Relaxed structures: Fr2Na3I5

In Fr2Na3I5, one Na atom in 9 (6-fold site) was replaced by Mg, Ca or Ag. All runs used one cell of 30 atoms, in which the atoms and the lattice relaxed.

Fr2Na3I5 (C2/m), relaxed in r2SCAN:
{"group": "C2/m", "cell": {"a": 17.491, "b": 5.021, "c": 12.453, "beta": 124.67}, "sites": [["Fr", "4i", 0.1744, 0, 0.7693], ["I", "2d", 0, 0.5, 0.5], ["I", "4i", 0.0763, 0.5, 0.9112], ["I", "4i", 0.1883, 0, 0.3154], ["Na", "2a", 0, 0, 0], ["Na", "4i", 0.1152, 0.5, 0.3777]]}

Mg substituting for Na (6-fold site) in Fr2Na3I5 (C2/m), 1 in 9, spin-polarized, relaxed in r2SCAN:
{"group": "C2/m", "cell": {"a": 17.418, "b": 15.171, "c": 12.457, "beta": 124.46}, "sites": [["Fr", "4i", 0.1734, 0, 0.7682], ["Fr", "8j", 0.1751, 0.3343, 0.7676], ["I", "2d", 0, 0.5, 0.5], ["I", "4h", 0, 0.1672, 0.5], ["I", "4i", 0.0777, 0.5, 0.9122], ["I", "4i", 0.189, 0, 0.3214], ["I", "8j", 0.0765, 0.1697, 0.9105], ["I", "8j", 0.1877, 0.3333, 0.3146], ["Mg", "2a", 0, 0, 0], ["Na", "4g", 0, 0.3351, 0], ["Na", "4i", 0.114, 0.5, 0.3748], ["Na", "8j", 0.1154, 0.1678, 0.3781]]}

Mg substituting for Na (6-fold site) in Fr2Na3I5 (C2/m), 1 in 9, spin-polarized, relaxed in PBEsol:
{"group": "C2/m", "cell": {"a": 17.271, "b": 14.875, "c": 12.237, "beta": 124.87}, "sites": [["Fr", "4i", 0.1733, 0, 0.7693], ["Fr", "8j", 0.1726, 0.3331, 0.7687], ["I", "2d", 0, 0.5, 0.5], ["I", "4h", 0, 0.1662, 0.5], ["I", "4i", 0.0773, 0.5, 0.9118], ["I", "4i", 0.188, 0, 0.3079], ["I", "8j", 0.0763, 0.1637, 0.9137], ["I", "8j", 0.1905, 0.3332, 0.3135], ["Mg", "2a", 0, 0, 0], ["Na", "4g", 0, 0.3343, 0], ["Na", "4i", 0.1161, 0.5, 0.3776], ["Na", "8j", 0.1168, 0.1666, 0.3783]]}

Ca substituting for Na (6-fold site) in Fr2Na3I5 (C2/m), 1 in 9, relaxed in r2SCAN:
{"group": "C2/m", "cell": {"a": 17.685, "b": 15.092, "c": 12.424, "beta": 124.73}, "sites": [["Ca", "2a", 0, 0, 0], ["Fr", "4i", 0.1735, 0, 0.7638], ["Fr", "8j", 0.1733, 0.3321, 0.7713], ["I", "2d", 0, 0.5, 0.5], ["I", "4h", 0, 0.1689, 0.5], ["I", "4i", 0.0779, 0.5, 0.9144], ["I", "4i", 0.1815, 0, 0.2973], ["I", "8j", 0.073, 0.16, 0.9122], ["I", "8j", 0.1866, 0.3334, 0.3143], ["Na", "4g", 0, 0.3366, 0], ["Na", "4i", 0.1096, 0.5, 0.3701], ["Na", "8j", 0.119, 0.1659, 0.3851]]}

Ca substituting for Na (6-fold site) in Fr2Na3I5 (C2/m), 1 in 9, relaxed in PBEsol:
{"group": "C2/m", "cell": {"a": 17.424, "b": 14.869, "c": 12.258, "beta": 124.96}, "sites": [["Ca", "2a", 0, 0, 0], ["Fr", "4i", 0.173, 0, 0.7644], ["Fr", "8j", 0.1715, 0.3322, 0.7699], ["I", "2d", 0, 0.5, 0.5], ["I", "4h", 0, 0.168, 0.5], ["I", "4i", 0.0785, 0.5, 0.9139], ["I", "4i", 0.1841, 0, 0.296], ["I", "8j", 0.0746, 0.159, 0.9135], ["I", "8j", 0.1887, 0.3332, 0.3118], ["Na", "4g", 0, 0.3365, 0], ["Na", "4i", 0.112, 0.5, 0.3719], ["Na", "8j", 0.1192, 0.1663, 0.384]]}

Ag substituting for Na (6-fold site) in Fr2Na3I5 (C2/m), 1 in 9, relaxed in r2SCAN:
{"group": "C2/m", "cell": {"a": 17.495, "b": 14.911, "c": 12.396, "beta": 124.61}, "sites": [["Ag", "2a", 0, 0, 0], ["Fr", "4i", 0.1758, 0, 0.7697], ["Fr", "8j", 0.174, 0.3321, 0.7724], ["I", "2d", 0, 0.5, 0.5], ["I", "4h", 0, 0.1664, 0.5], ["I", "4i", 0.0754, 0.5, 0.9113], ["I", "4i", 0.1898, 0, 0.3113], ["I", "8j", 0.0736, 0.1561, 0.9148], ["I", "8j", 0.1877, 0.3325, 0.3144], ["Na", "4g", 0, 0.3302, 0], ["Na", "4i", 0.1166, 0.5, 0.3809], ["Na", "8j", 0.1155, 0.1639, 0.3766]]}

Ag substituting for Na (6-fold site) in Fr2Na3I5 (C2/m), 1 in 9, relaxed in PBEsol:
{"group": "C2/m", "cell": {"a": 17.264, "b": 14.665, "c": 12.199, "beta": 124.93}, "sites": [["Ag", "2a", 0, 0, 0], ["Fr", "4i", 0.1749, 0, 0.7703], ["Fr", "8j", 0.1723, 0.3317, 0.7729], ["I", "2d", 0, 0.5, 0.5], ["I", "4h", 0, 0.1661, 0.5], ["I", "4i", 0.0753, 0.5, 0.911], ["I", "4i", 0.1901, 0, 0.3038], ["I", "8j", 0.0738, 0.1541, 0.9164], ["I", "8j", 0.1905, 0.3325, 0.3132], ["Na", "4g", 0, 0.3296, 0], ["Na", "4i", 0.1185, 0.5, 0.3826], ["Na", "8j", 0.1163, 0.1632, 0.3761]]}
